Relaxed crystal structures

CoGaV3Se8 (R3m), relaxed in r2SCAN:
{"group": "R3m", "cell": {"a": 7.234, "c": 17.76}, "sites": [["Co", "3a", 0, 0, 0], ["Ga", "3a", 0, 0, 0.3801], ["V", "9b", 0.1435, 0.8565, 0.8452], ["Se", "3a", 0, 0, 0.2443], ["Se", "3a", 0, 0, 0.7528], ["Se", "9b", 0.1513, 0.8487, 0.0923], ["Se", "9b", 0.1705, 0.8295, 0.5944]]}

Cs2CoVCl6 (Pmma), relaxed in r2SCAN:
{"group": "Pmma", "cell": {"a": 6.007, "b": 7.279, "c": 12.585}, "sites": [["V", "2a", 0, 0, 0], ["Co", "2d", 0, 0.5, 0.5], ["Cs", "2e", 0.25, 0, 0.6649], ["Cs", "2f", 0.25, 0.5, 0.1672], ["Cl", "2e", 0.25, 0, 0.157], ["Cl", "4k", 0.25, 0.2349, 0.9212], ["Cl", "2f", 0.25, 0.5, 0.6533], ["Cl", "4k", 0.25, 0.2718, 0.4223]]}

Cs2CoVF6 (Pmma), relaxed in r2SCAN:
{"group": "Pmma", "cell": {"a": 5.305, "b": 6.286, "c": 10.837}, "sites": [["V", "2a", 0, 0, 0], ["Co", "2d", 0, 0.5, 0.5], ["Cs", "2e", 0.25, 0, 0.6649], ["Cs", "2f", 0.25, 0.5, 0.168], ["F", "2e", 0.25, 0, 0.147], ["F", "4k", 0.25, 0.2192, 0.9262], ["F", "2f", 0.25, 0.5, 0.6424], ["F", "4k", 0.25, 0.287, 0.4268]]}

CoAlVO4 (Imma), relaxed in r2SCAN:
{"group": "Imma", "cell": {"a": 5.706, "b": 5.84, "c": 8.403}, "sites": [["Co", "4e", 0, 0.25, 0.1285], ["V", "4b", 0, 0, 0.5], ["Al", "4d", 0.25, 0.25, 0.75], ["O", "8h", 0, 0.9673, 0.2568], ["O", "8i", 0.2656, 0.25, 0.9797]]}

Cs2CoVCl6 (P-3m1), relaxed in r2SCAN:
{"group": "P-3m1", "cell": {"a": 7.295, "c": 5.89}, "sites": [["V", "1a", 0, 0, 0], ["Co", "1b", 0, 0, 0.5], ["Cs", "2d", "1/3", "2/3", 0.7494], ["Cl", "6i", 0.1554, 0.8446, 0.2495]]}

Rb2CoVCl6 (Pnnm), relaxed in r2SCAN:
{"group": "Pnnm", "cell": {"a": 5.833, "b": 12.243, "c": 7.066}, "sites": [["V", "2a", 0, 0, 0], ["Co", "2d", 0, 0.5, 0.5], ["Rb", "4g", 0.25, 0.6667, 0], ["Cl", "4g", 0.2488, 0.1606, 0], ["Cl", "8h", 0.2495, 0.9198, 0.2407]]}
